Relaxed point defects in Bi2SiO5 (Cmc21)

Each is one defect in a periodic cell, named by the atoms that it adds and removes. Nearby atoms may have rearranged, and its site needn't be the most stable one. Unless it was free, the lattice is the bulk crystal's, which may come from another functional.

N in place of one O atom (Bi16NO39Si8, charge -1), loosely relaxed in r2SCAN:
64
Lattice="7.6188 2.745 5.3405 7.6188 2.745 -5.3405 0 10.9799 0" pbc="T T T"
Si 7.613 3.71 -5.218
Si 7.625 9.218 -5.234
O 7.573 2.843 -3.809
O 7.628 8.385 -3.8
O 6.24 6.448 -2.684
O 9 6.454 -2.672
O 8.993 11.925 -2.681
Si 7.616 7.269 -2.562
O 6.223 11.932 -2.57
Si 7.61 12.738 -2.542
Bi 5.106 9.825 -2.265
Bi 5.079 4.287 -2.249
Bi 10.148 4.314 -2.207
Bi 10.136 9.764 -2.233
O 7.619 8.105 -1.135
O 7.643 13.607 -1.132
O 3.801 2.826 -1.022
N 11.467 5.543 -0.986
O 3.807 5.562 -1.025
O 3.814 8.332 -1.029
O 11.437 8.336 -1.031
O 3.805 11.066 -1.027
O 11.418 11.051 -1.032
O 11.419 13.743 -1.02
O 1.382 1.769 0.02
O 6.235 4.532 -0.003
O 8.999 4.535 0.031
O 1.389 7.293 -0.002
O 13.857 7.283 0.005
O 6.237 10.024 -0.003
O 9 10.044 -0.024
O 13.853 12.75 -0.029
Si 7.617 3.72 0.121
Si 7.625 9.217 0.108
Bi 2.509 3.948 0.424
Bi 10.159 6.705 0.374
Bi 2.531 9.446 0.428
Bi 12.735 9.453 0.415
Bi 5.088 12.181 0.427
Bi 10.159 12.203 0.423
Bi 12.637 15.012 0.366
Bi 5.112 6.675 0.471
O 7.616 2.854 1.531
O 7.657 8.398 1.544
O 3.8 2.658 1.604
O 3.792 5.401 1.646
O 3.798 8.151 1.645
O 11.458 8.176 1.633
O 3.84 10.881 1.642
O 11.43 10.913 1.63
O 11.389 13.685 1.649
O 11.422 5.443 1.697
O 8.972 6.411 2.709
O 6.202 6.535 2.652
O 6.226 11.93 2.678
O 8.995 11.924 2.677
Si 7.622 7.275 2.78
Si 7.614 12.739 2.786
Bi 5.07 4.198 3.125
Bi 10.114 4.316 3.091
Bi 5.118 9.761 3.125
Bi 10.162 9.795 3.114
O 7.656 8.107 4.211
O 7.605 13.592 4.205

N in place of one O atom (Bi16NO39Si8, charge +1), loosely relaxed in r2SCAN:
64
Lattice="7.6188 2.745 5.3405 7.6188 2.745 -5.3405 0 10.9799 0" pbc="T T T"
Si 7.611 3.705 -5.267
Si 7.678 9.114 -5.208
O 7.594 2.876 -3.84
O 7.711 8.295 -3.78
O 6.335 11.821 -2.756
O 8.982 6.35 -2.634
O 6.193 6.493 -2.596
O 9.069 12.026 -2.634
Si 7.635 12.757 -2.578
Si 7.635 7.22 -2.519
Bi 5.154 4.421 -2.187
Bi 5.086 9.725 -2.187
Bi 10.057 9.828 -2.214
Bi 10.178 4.246 -2.057
O 3.82 2.829 -1.161
O 7.511 13.586 -1.161
O 7.679 8.099 -1.106
O 3.792 5.584 -0.987
O 3.781 8.308 -0.965
O 11.375 8.362 -0.986
O 3.794 11.026 -0.99
O 11.394 11.03 -0.989
O 11.507 13.681 -0.993
N 11.499 5.57 -0.863
O 1.463 1.626 -0.125
O 6.215 4.585 -0.08
O 8.97 4.498 -0.032
O 1.342 7.33 0.027
O 13.957 7.42 -0.028
O 6.192 9.964 0.047
O 8.967 10.089 -0.014
O 13.833 12.531 0.024
Si 7.572 3.717 0.077
Si 7.617 9.225 0.135
Bi 9.994 6.905 0.361
Bi 12.65 9.516 0.442
Bi 13.001 14.623 0.389
Bi 2.614 3.94 0.528
Bi 5.063 6.725 0.498
Bi 2.506 9.505 0.454
Bi 5.154 12.143 0.52
Bi 10.178 12.266 0.459
O 11.567 5.443 0.653
O 7.521 2.881 1.504
O 7.715 8.38 1.558
O 3.883 2.671 1.739
O 3.781 5.44 1.687
O 3.767 8.182 1.679
O 11.353 8.185 1.668
O 3.852 10.866 1.663
O 11.401 10.939 1.694
O 11.536 13.668 1.662
O 8.97 6.325 2.559
O 6.31 11.805 2.593
O 6.192 6.575 2.709
O 9.06 12.069 2.711
Si 7.604 12.751 2.746
Si 7.658 7.236 2.783
Bi 5.075 9.625 3.041
Bi 10.109 4.226 3.211
Bi 5.136 4.322 3.221
Bi 10.09 9.814 3.158
O 7.807 8.026 4.228
O 7.463 13.593 4.166

N in place of one O atom (Bi16NO39Si8, charge +3), loosely relaxed in r2SCAN:
64
Lattice="7.6188 2.745 5.3405 7.6188 2.745 -5.3405 0 10.9799 0" pbc="T T T"
Si 7.631 3.692 -5.173
Si 7.643 9.237 -5.217
O 7.531 8.406 -3.795
O 7.579 2.893 -3.733
O 6.322 6.386 -2.687
O 9.107 6.605 -2.652
O 6.271 11.848 -2.702
O 9.041 11.933 -2.691
Si 7.657 7.304 -2.551
Si 7.632 12.69 -2.565
Bi 10.281 4.382 -2.307
Bi 10.137 9.89 -2.282
Bi 5.225 4.363 -2.189
Bi 5.103 9.769 -2.217
O 3.855 2.835 -1.118
O 7.567 8.126 -1.12
O 11.518 8.412 -1.078
O 7.614 13.448 -1.085
O 3.912 5.596 -1.031
O 3.804 8.3 -0.989
O 3.809 11.015 -0.956
O 11.447 11.099 -1.016
O 11.475 13.844 -1.028
O 11.446 5.68 -0.924
N 8.831 4.603 -0.101
O 6.193 4.446 0.018
O 1.458 7.22 0.026
O 13.96 7.365 -0.048
O 9.06 9.959 0.005
O 13.928 12.904 -0.017
O 1.47 1.675 0.087
Bi 10.191 7.144 0.105
O 6.254 10.046 0.086
Si 7.45 3.485 0.159
Si 7.631 9.21 0.152
Bi 2.658 4.1 0.421
Bi 2.526 9.488 0.413
Bi 5.143 12.136 0.443
Bi 12.841 14.767 0.408
Bi 5.116 6.831 0.454
Bi 12.82 9.471 0.466
Bi 10.192 12.149 0.465
O 9.542 4.825 0.898
O 3.899 2.742 1.627
O 7.666 2.816 1.609
O 3.881 5.484 1.638
O 11.552 8.005 1.561
O 3.851 8.24 1.647
O 7.678 8.325 1.552
O 11.463 10.866 1.68
O 3.802 10.961 1.681
O 11.468 13.676 1.653
O 6.263 6.433 2.658
O 6.212 11.931 2.717
Si 7.651 7.249 2.829
O 9.007 11.854 2.751
O 9.034 6.426 2.865
Si 7.627 12.673 2.865
Bi 5.233 4.365 3.086
Bi 5.104 9.77 3.075
Bi 10.118 9.788 3.151
Bi 9.992 4.29 3.397
O 7.535 8.149 4.221
O 7.64 13.545 4.274

N in place of one O atom (Bi16NO39Si8, atomic moments summing to 0.7 μB), loosely relaxed in r2SCAN:
64
Lattice="7.6188 2.745 5.3405 7.6188 2.745 -5.3405 0 10.9799 0" pbc="T T T"
Si 7.619 3.753 -5.228
Si 7.62 9.208 -5.241
O 7.613 8.361 -3.817
N 7.615 3.028 -3.664
O 6.229 6.441 -2.684
O 9.001 6.438 -2.683
O 6.223 11.939 -2.657
O 9.008 11.934 -2.664
Si 7.617 7.253 -2.571
Si 7.617 12.735 -2.483
Bi 5.131 4.29 -2.238
Bi 10.111 4.292 -2.236
Bi 5.1 9.78 -2.227
Bi 10.137 9.777 -2.229
O 7.62 8.102 -1.149
O 3.813 2.825 -1.026
O 3.821 5.571 -1.032
O 11.419 5.567 -1.026
O 3.802 8.312 -1.019
O 11.425 8.312 -1.031
O 3.806 11.05 -1.02
O 11.422 11.058 -1.021
O 7.625 13.435 -0.972
O 11.429 13.803 -1.02
O 1.396 1.806 -0.036
O 6.246 4.522 -0.047
O 9.001 4.512 -0.028
O 1.389 7.276 -0.01
O 13.842 7.295 -0.043
O 6.235 10.024 -0.013
O 9.004 10.026 -0.015
O 13.857 12.773 -0.016
Si 7.62 3.695 0.139
Si 7.62 9.208 0.1
Bi 2.525 3.958 0.426
Bi 5.096 6.708 0.438
Bi 10.145 6.7 0.44
Bi 2.512 9.445 0.436
Bi 12.709 9.451 0.428
Bi 5.089 12.187 0.44
Bi 10.137 12.192 0.443
Bi 12.722 14.935 0.429
O 7.622 8.359 1.52
O 3.795 2.668 1.642
O 7.609 2.954 1.617
O 3.816 5.414 1.637
O 11.425 5.409 1.634
O 3.804 8.157 1.642
O 11.435 8.159 1.641
O 3.809 10.9 1.65
O 11.425 10.903 1.649
O 11.441 13.651 1.647
O 6.233 6.44 2.655
O 9.002 6.437 2.659
O 6.23 11.947 2.67
O 8.995 11.941 2.662
Si 7.619 7.254 2.77
Si 7.615 12.762 2.805
Bi 5.097 4.281 3.104
Bi 10.145 4.286 3.102
Bi 5.097 9.783 3.107
Bi 10.139 9.775 3.107
O 7.621 8.102 4.192
O 7.622 13.576 4.242

N in place of one O atom (Bi16NO39Si8, charge +2, atomic moments summing to 0.8 μB), loosely relaxed in r2SCAN:
64
Lattice="7.6188 2.745 5.3405 7.6188 2.745 -5.3405 0 10.9799 0" pbc="T T T"
Si 7.682 3.724 -5.177
Si 7.612 9.322 -5.212
O 7.69 2.8 -3.801
O 7.65 8.546 -3.75
O 8.938 6.445 -2.795
O 6.187 6.597 -2.797
O 8.953 11.808 -2.662
O 6.2 11.955 -2.657
Si 7.624 7.341 -2.598
Si 7.617 12.72 -2.542
Bi 4.969 4.167 -2.291
Bi 10.208 4.368 -2.288
Bi 5.113 9.716 -2.276
Bi 10.066 9.937 -2.286
O 11.495 7.22 -1.319
O 3.796 5.564 -1.099
O 7.618 8.064 -1.106
O 11.391 11.065 -1.052
O 7.665 13.582 -1.138
O 3.818 2.779 -0.982
O 3.774 8.302 -1.045
O 3.846 10.992 -1
O 11.448 13.908 -1.004
N 11.198 5.983 -0.918
O 1.4 7.332 -0.065
O 9.012 4.549 0.004
O 6.206 9.978 0.024
O 8.98 10.03 -0.003
O 13.866 12.929 0.035
O 1.508 1.708 0.074
Si 7.672 3.666 0.126
O 13.986 7.371 0.145
Si 7.609 9.191 0.14
O 6.259 4.456 0.191
Bi 4.991 6.854 0.292
Bi 2.542 3.976 0.438
Bi 2.505 9.507 0.358
Bi 5.167 12.141 0.427
Bi 12.834 9.325 0.537
Bi 10.182 12.175 0.468
Bi 12.754 14.926 0.516
Bi 9.81 6.629 0.69
O 7.753 2.792 1.53
O 11.409 8.108 1.549
O 3.893 5.475 1.565
O 3.753 8.218 1.591
O 7.613 8.375 1.595
O 3.923 2.755 1.665
O 11.327 5.424 1.749
O 11.468 10.901 1.664
O 3.807 10.959 1.663
O 11.463 13.645 1.675
Bi 5.487 4.343 2.483
O 6.111 6.523 2.711
O 6.292 11.914 2.654
O 8.846 6.381 2.845
O 9.076 11.928 2.77
Si 7.674 12.722 2.826
Si 7.516 7.301 2.873
Bi 5.09 9.837 3.133
Bi 10.094 9.776 3.051
Bi 10.13 4.193 3.222
O 7.625 13.632 4.212
O 7.492 8.162 4.279
